Relaxed structures: Pnma PtSi(101) on P63/mmc Co(10-10)

2 cells of PtSi(101) on 6 of Co(10-10), with [010] along [1-210]; the film is strained by +2.6% and −1.9% in the plane and −0.6% along its normal. The learned potential PET-MAD placed the film on the substrate, for up to three pairs of terminations. DFT then relaxed up to 6 Å on each side of the interface, with the rest of the substrate held and the rest of the film rigid, and the same atoms of each slab alone.

The interface (72 Co, 24 Pt and 24 Si atoms), relaxed in r2SCAN+rVV10:
120
Lattice="7.3988 0 0 0 8.0053 0 0 0 38.4" pbc="T T F"
Co 1.233 3.002 7.435
Co 3.699 3.002 7.435
Co 6.166 3.002 7.435
Co 1.233 7.005 7.435
Co 3.699 7.005 7.435
Co 6.166 7.005 7.435
Co 0 1.001 8.147
Co 2.466 1.001 8.147
Co 4.933 1.001 8.147
Co 0 5.003 8.147
Co 2.466 5.003 8.147
Co 4.933 5.003 8.147
Co 0 3.002 9.571
Co 2.466 3.002 9.571
Co 4.933 3.002 9.571
Co 0 7.005 9.571
Co 2.466 7.005 9.571
Co 4.933 7.005 9.571
Co 1.233 1.001 10.283
Co 3.699 1.001 10.283
Co 6.166 1.001 10.283
Co 1.233 5.003 10.283
Co 3.699 5.003 10.283
Co 6.166 5.003 10.283
Co 1.233 3.002 11.707
Co 3.699 3.002 11.707
Co 6.166 3.002 11.707
Co 1.233 7.005 11.707
Co 3.699 7.005 11.707
Co 6.166 7.005 11.707
Co 0 1.001 12.418
Co 2.466 1.001 12.418
Co 4.933 1.001 12.418
Co 0 5.003 12.418
Co 2.466 5.003 12.418
Co 4.933 5.003 12.418
Co 2.467 3.006 13.818
Co 4.94 3.003 13.835
Co 7.397 3.005 13.836
Co 0.006 7.003 13.834
Co 2.467 7.002 13.823
Co 4.929 7.003 13.832
Co 1.255 1.003 14.548
Co 6.165 0.998 14.523
Co 3.688 1.004 14.551
Co 1.24 4.995 14.574
Co 3.697 4.997 14.569
Co 6.166 5.012 14.57
Co 3.705 3.015 15.947
Co 1.235 3.013 15.961
Co 6.174 2.997 15.983
Co 1.254 6.988 15.969
Co 3.686 6.984 15.964
Co 6.163 7.011 15.957
Co 0.028 1.014 16.602
Co 4.911 1.008 16.634
Co 4.93 5.005 16.723
Co 7.396 4.992 16.721
Co 2.485 0.912 16.774
Co 2.47 5.054 16.765
Co 2.475 2.969 17.976
Co 0.024 6.993 18.008
Co 4.904 7.002 18.035
Co 0.014 3.041 18.141
Co 4.951 3.037 18.079
Co 2.476 6.957 18.287
Co 6.191 1.025 18.586
Co 1.177 1.033 18.804
Co 3.786 1.073 18.882
Co 3.68 4.827 18.943
Co 1.245 4.886 18.9
Co 6.153 5.148 18.939
Pt 2.382 2.894 20.515
Pt 6.058 2.901 20.511
Pt 0.53 6.892 20.519
Pt 4.256 6.875 20.53
Si 2.404 0.42 20.677
Si 6.071 0.442 20.713
Si 2.387 5.261 21.077
Si 6.089 5.214 21.272
Si 0.529 3.191 21.994
Si 4.225 3.193 22.008
Si 0.542 7.904 22.739
Si 4.253 7.901 22.751
Pt 0.543 5.499 22.937
Pt 4.224 5.496 22.947
Pt 2.402 1.475 22.955
Pt 6.103 1.49 22.969
Pt 0.552 3.173 24.46
Pt 4.244 3.172 24.466
Pt 2.383 7.154 24.514
Pt 6.082 7.155 24.52
Si 2.391 4.762 24.649
Si 6.094 4.763 24.644
Si 2.386 1.507 25.368
Si 6.085 1.507 25.368
Si 0.537 7.463 26.091
Si 4.237 7.463 26.091
Si 0.537 4.181 26.82
Si 4.237 4.181 26.82
Pt 0.532 1.788 26.928
Pt 4.231 1.788 26.928
Pt 2.386 5.769 26.976
Pt 6.085 5.769 26.976
Pt 2.383 3.404 28.488
Pt 6.083 3.404 28.488
Pt 0.541 7.46 28.473
Pt 4.24 7.46 28.473
Si 2.391 0.976 28.734
Si 6.09 0.976 28.734
Si 2.384 5.684 29.446
Si 6.083 5.684 29.446
Si 0.536 3.565 30.29
Si 4.236 3.565 30.29
Pt 2.376 1.861 30.879
Pt 6.075 1.861 30.879
Pt 0.533 5.914 30.853
Pt 4.232 5.914 30.853
Si 0.528 0.33 31.003
Si 4.228 0.33 31.003

The strained slab of Pnma PtSi(101) alone (24 Pt and 24 Si atoms), relaxed in r2SCAN+rVV10:
48
Lattice="7.3988 0 0 0 8.0053 0 0 0 24" pbc="T T F"
Si 2.429 0.546 6.626
Si 6.129 0.547 6.625
Pt 0.593 7.07 6.806
Pt 4.293 7.07 6.806
Pt 2.396 2.931 6.942
Pt 6.095 2.931 6.942
Si 2.369 5.288 7.511
Si 6.068 5.287 7.512
Si 0.544 3.249 8.292
Si 4.244 3.249 8.292
Si 0.505 7.914 8.97
Si 4.204 7.914 8.97
Pt 2.347 1.399 9.265
Pt 6.046 1.399 9.265
Pt 0.509 5.543 9.261
Pt 4.209 5.543 9.261
Pt 0.512 3.127 10.752
Pt 4.211 3.127 10.752
Pt 2.37 7.128 10.842
Pt 6.069 7.128 10.842
Si 2.368 4.731 10.901
Si 6.067 4.731 10.901
Si 2.365 1.48 11.639
Si 6.064 1.48 11.639
Si 0.517 7.436 12.361
Si 4.216 7.436 12.361
Si 0.516 4.154 13.09
Si 4.216 4.154 13.09
Pt 0.511 1.761 13.199
Pt 4.211 1.761 13.199
Pt 2.365 5.743 13.246
Pt 6.065 5.743 13.246
Pt 0.52 7.433 14.743
Pt 4.219 7.433 14.743
Pt 2.363 3.377 14.758
Pt 6.062 3.377 14.758
Si 2.37 0.95 15.005
Si 6.07 0.95 15.005
Si 2.363 5.657 15.716
Si 6.063 5.657 15.716
Si 0.516 3.538 16.56
Si 4.215 3.538 16.56
Pt 2.355 1.834 17.149
Pt 6.055 1.834 17.149
Pt 0.513 5.887 17.123
Pt 4.212 5.887 17.123
Si 0.508 0.303 17.273
Si 4.207 0.303 17.273
